Relaxed structures from a DFT study of C (Fd-3m); under a constant hydrostatic tension of 2 GPa, in tension along [111]

They can include metastable forms, forms that only their symmetry keeps from distorting, and reference structures, such as a clean host or a free molecule. Many lattices were held, and may come from another functional.

The crystal (C), relaxed in r2SCAN with its tensile strain held at 1% and its other strains free, under a hydrostatic tension of 2 GPa:
{"group": "R-3m", "cell": {"a": 2.519, "c": 6.234}, "sites": [["C", "6c", 0, 0, 0.125]]}

The crystal (C), relaxed in r2SCAN with its tensile strain held at 2.5% and its other strains free, under a hydrostatic tension of 2 GPa:
{"group": "R-3m", "cell": {"a": 2.518, "c": 6.327}, "sites": [["C", "6c", 0, 0, 0.125]]}

The crystal (C), relaxed in r2SCAN with its tensile strain held at 5% and its other strains free, under a hydrostatic tension of 2 GPa:
{"group": "R-3m", "cell": {"a": 2.515, "c": 6.481}, "sites": [["C", "6c", 0, 0, 0.3746]]}

The crystal (C), relaxed in r2SCAN with its tensile strain held at 7.5% and its other strains free, under a hydrostatic tension of 2 GPa:
{"group": "R-3m", "cell": {"a": 2.514, "c": 6.636}, "sites": [["C", "6c", 0, 0, 0.3739]]}

The crystal (C), relaxed in r2SCAN with its tensile strain held at 10% and its other strains free, under a hydrostatic tension of 2 GPa:
{"group": "R-3m", "cell": {"a": 2.512, "c": 6.79}, "sites": [["C", "6c", 0, 0, 0.1273]]}

The crystal (C), relaxed in r2SCAN with its tensile strain held at 15% and its other strains free, under a hydrostatic tension of 2 GPa:
{"group": "R-3m", "cell": {"a": 2.501, "c": 7.099}, "sites": [["C", "6c", 0, 0, 0.134]]}

The crystal (C), relaxed in r2SCAN with its tensile strain held at 13.75% and its other strains free, under a hydrostatic tension of 2 GPa:
{"group": "R-3m", "cell": {"a": 2.507, "c": 7.022}, "sites": [["C", "6c", 0, 0, 0.1303]]}

The crystal (C), relaxed in r2SCAN with its tensile strain held at 12.5% and its other strains free, under a hydrostatic tension of 2 GPa:
{"group": "R-3m", "cell": {"a": 2.508, "c": 6.944}, "sites": [["C", "6c", 0, 0, 0.1292]]}

The crystal (C), relaxed in PBEsol with its tensile strain held at 1% and its other strains free, under a hydrostatic tension of 2 GPa:
{"group": "R-3m", "cell": {"a": 2.516, "c": 6.227}, "sites": [["C", "6c", 0, 0, 0.1249]]}

The crystal (C), relaxed in PBEsol with its tensile strain held at 2.5% and its other strains free, under a hydrostatic tension of 2 GPa:
{"group": "R-3m", "cell": {"a": 2.514, "c": 6.32}, "sites": [["C", "6c", 0, 0, 0.1249]]}

The crystal (C), relaxed in PBEsol with its tensile strain held at 5% and its other strains free, under a hydrostatic tension of 2 GPa:
{"group": "R-3m", "cell": {"a": 2.512, "c": 6.474}, "sites": [["C", "6c", 0, 0, 0.1252]]}

The crystal (C), relaxed in PBEsol with its tensile strain held at 7.5% and its other strains free, under a hydrostatic tension of 2 GPa:
{"group": "R-3m", "cell": {"a": 2.51, "c": 6.628}, "sites": [["C", "6c", 0, 0, 0.1258]]}

The crystal (C), relaxed in PBEsol with its tensile strain held at 10% and its other strains free, under a hydrostatic tension of 2 GPa:
{"group": "R-3m", "cell": {"a": 2.508, "c": 6.782}, "sites": [["C", "6c", 0, 0, 0.3732]]}

The crystal (C), relaxed in PBEsol with its tensile strain held at 15% and its other strains free, under a hydrostatic tension of 2 GPa:
{"group": "R-3m", "cell": {"a": 2.502, "c": 7.091}, "sites": [["C", "6c", 0, 0, 0.1318]]}

The crystal (C), relaxed in PBEsol with its tensile strain held at 12.5% and its other strains free, under a hydrostatic tension of 2 GPa:
{"group": "R-3m", "cell": {"a": 2.505, "c": 6.936}, "sites": [["C", "6c", 0, 0, 0.1286]]}

The crystal (C), relaxed in PBEsol with its tensile strain held at 14.37% and its other strains free, under a hydrostatic tension of 2 GPa:
{"group": "R-3m", "cell": {"a": 2.503, "c": 7.052}, "sites": [["C", "6c", 0, 0, 0.1304]]}

The crystal (C), relaxed in PBEsol with its tensile strain held at 13.75% and its other strains free, under a hydrostatic tension of 2 GPa:
{"group": "R-3m", "cell": {"a": 2.504, "c": 7.013}, "sites": [["C", "6c", 0, 0, 0.1298]]}

The crystal (C), relaxed in PBEsol with its tensile strain held at 13.27% and its other strains free, under a hydrostatic tension of 2 GPa:
{"group": "R-3m", "cell": {"a": 2.505, "c": 6.984}, "sites": [["C", "6c", 0, 0, 0.1293]]}

The crystal (C), relaxed in RPBE with its tensile strain held at 1% and its other strains free, under a hydrostatic tension of 2 GPa:
{"group": "R-3m", "cell": {"a": 2.54, "c": 6.287}, "sites": [["C", "6c", 0, 0, 0.125]]}

The crystal (C), relaxed in RPBE with its tensile strain held at 2.5% and its other strains free, under a hydrostatic tension of 2 GPa:
{"group": "R-3m", "cell": {"a": 2.539, "c": 6.38}, "sites": [["C", "6c", 0, 0, 0.375]]}

The crystal (C), relaxed in RPBE with its tensile strain held at 5% and its other strains free, under a hydrostatic tension of 2 GPa:
{"group": "R-3m", "cell": {"a": 2.537, "c": 6.536}, "sites": [["C", "6c", 0, 0, 0.1254]]}

The crystal (C), relaxed in RPBE with its tensile strain held at 7.5% and its other strains free, under a hydrostatic tension of 2 GPa:
{"group": "R-3m", "cell": {"a": 2.535, "c": 6.692}, "sites": [["C", "6c", 0, 0, 0.1261]]}

The crystal (C), relaxed in RPBE with its tensile strain held at 10% and its other strains free, under a hydrostatic tension of 2 GPa:
{"group": "R-3m", "cell": {"a": 2.533, "c": 6.847}, "sites": [["C", "6c", 0, 0, 0.1274]]}

The crystal (C), relaxed in RPBE with its tensile strain held at 15% and its other strains free, under a hydrostatic tension of 2 GPa:
{"group": "R-3m", "cell": {"a": 2.481, "c": 7.159}, "sites": [["C", "6c", 0, 0, 0.1612]]}

The crystal (C), relaxed in RPBE with its tensile strain held at 13.75% and its other strains free, under a hydrostatic tension of 2 GPa:
{"group": "R-3m", "cell": {"a": 2.528, "c": 7.081}, "sites": [["C", "6c", 0, 0, 0.3695]]}

The crystal (C), relaxed in RPBE with its tensile strain held at 12.5% and its other strains free, under a hydrostatic tension of 2 GPa:
{"group": "R-3m", "cell": {"a": 2.53, "c": 7.003}, "sites": [["C", "6c", 0, 0, 0.1294]]}
